Relaxed structures: Cmmm Nb5B6(010) on Immm Nb3B4(001)

1 cell of Nb5B6(010) on 1 of Nb3B4(001), with [100] along [100]; the film is strained by +0.0% and −0.3% in the plane and +0.2% along its normal. The learned potential PET-MAD placed the film on the substrate, for up to three pairs of terminations. DFT then relaxed up to 6 Å on each side of the interface, with the rest of the substrate held and the rest of the film rigid, and the same atoms of each slab alone.

The interface (20 B and 16 Nb atoms), relaxed in r2SCAN+rVV10:
36
Lattice="3.1411 0 0 0 3.2982 0 0 0 48" pbc="T T F"
Nb 3.139 1.648 6.584
B 1.569 3.294 7.29
B 3.139 3.296 8.23
Nb 1.568 1.648 9.132
B 3.138 3.297 10.033
B 1.569 0 10.986
Nb 0 1.649 11.718
Nb 1.571 0 13.546
B 0 1.649 14.291
B 1.571 1.649 15.243
Nb 0 0 16.155
B 1.571 1.649 17.06
B 0 1.649 18.013
Nb 1.571 0 18.755
Nb 0.001 1.649 20.588
B 1.571 0 21.332
B 0.001 0 22.367
Nb 1.571 1.649 23.111
Nb 0.001 0 24.943
B 1.572 1.649 25.682
B 0.001 1.649 26.643
Nb 1.572 0 27.546
B 0.001 1.649 28.45
B 1.572 1.649 29.411
Nb 0.001 0 30.151
Nb 1.572 1.649 31.977
B 0.001 0 32.73
B 1.572 0 33.764
Nb 0.001 1.649 34.518
Nb 1.572 0 36.343
B 3.141 1.65 37.077
B 1.569 1.648 38.03
Nb 3.139 3.297 38.931
B 1.569 1.648 39.832
B 3.14 1.645 40.773
Nb 1.57 3.298 41.478

The strained slab of Cmmm Nb5B6(010) alone (12 B and 10 Nb atoms), relaxed in r2SCAN+rVV10:
22
Lattice="3.1411 0 0 0 3.2982 0 0 0 34.56" pbc="T T F"
Nb 0.005 1.651 6.815
B 1.576 0.001 7.573
B 0.006 0.002 8.514
Nb 1.576 1.651 9.314
Nb 0.006 0.002 11.181
B 1.576 1.651 11.902
B 0.006 1.651 12.863
Nb 1.576 0.002 13.767
B 0.006 1.651 14.67
B 1.576 1.651 15.631
Nb 0.006 0.002 16.371
Nb 1.576 1.651 18.197
B 0.006 0.002 18.95
B 1.576 0.002 19.984
Nb 0.006 1.651 20.738
Nb 1.576 0.002 22.563
B 0.004 1.651 23.297
B 1.573 1.65 24.25
Nb 0.003 0 25.151
B 1.574 1.649 26.053
B 0.004 1.647 26.993
Nb 1.574 0.001 27.699

The interface (20 B and 16 Nb atoms), relaxed in r2SCAN+rVV10:
36
Lattice="3.1411 0 0 0 3.2982 0 0 0 48" pbc="T T F"
Nb 3.139 1.648 6.585
B 1.569 3.294 7.29
B 3.139 3.296 8.231
Nb 1.568 1.648 9.133
B 3.138 3.297 10.033
B 1.569 0 10.986
Nb 0 1.649 11.719
Nb 1.571 0 13.547
B 0 1.649 14.292
B 1.571 1.649 15.245
Nb 0 0 16.153
B 1.571 1.649 17.06
B 0 1.649 18.01
Nb 1.571 0 18.756
Nb 0 1.649 20.586
B 1.571 0 21.335
B 0 0 22.282
Nb 1.571 1.649 23.192
B 0 0 24.094
B 1.571 0 25.044
Nb 0 1.649 25.793
Nb 1.571 0 27.618
B 0 1.649 28.372
B 1.571 1.649 29.405
Nb 0 0 30.159
Nb 1.571 1.649 31.985
B 0 0 32.725
B 1.571 0 33.686
Nb 0 1.649 34.589
B 1.571 0 35.493
B 0 0 36.454
Nb 1.571 1.65 37.185
Nb 0.002 3.296 39.011
B 1.57 1.648 39.772
B 3.14 1.645 40.752
Nb 1.569 3.297 41.495

The strained slab of Cmmm Nb5B6(010) alone (12 B and 10 Nb atoms), relaxed in r2SCAN+rVV10:
22
Lattice="3.1411 0 0 0 3.2982 0 0 0 34.56" pbc="T T F"
Nb 0.003 1.651 6.829
B 1.573 0.001 7.539
B 0.003 0.001 8.441
Nb 1.573 1.651 9.387
B 0.003 0.001 10.292
B 1.573 0.001 11.243
Nb 0.003 1.651 11.997
Nb 1.574 0.001 13.822
B 0.003 1.651 14.576
B 1.574 1.651 15.61
Nb 0.003 0.001 16.363
Nb 1.573 1.651 18.189
B 0.003 0.001 18.929
B 1.574 0.001 19.89
Nb 0.003 1.651 20.794
B 1.574 0.001 21.697
B 0.003 0.001 22.658
Nb 1.574 1.651 23.389
Nb 0.005 3.297 25.215
B 1.573 1.649 25.976
B 0.002 1.646 26.956
Nb 1.571 0 27.699
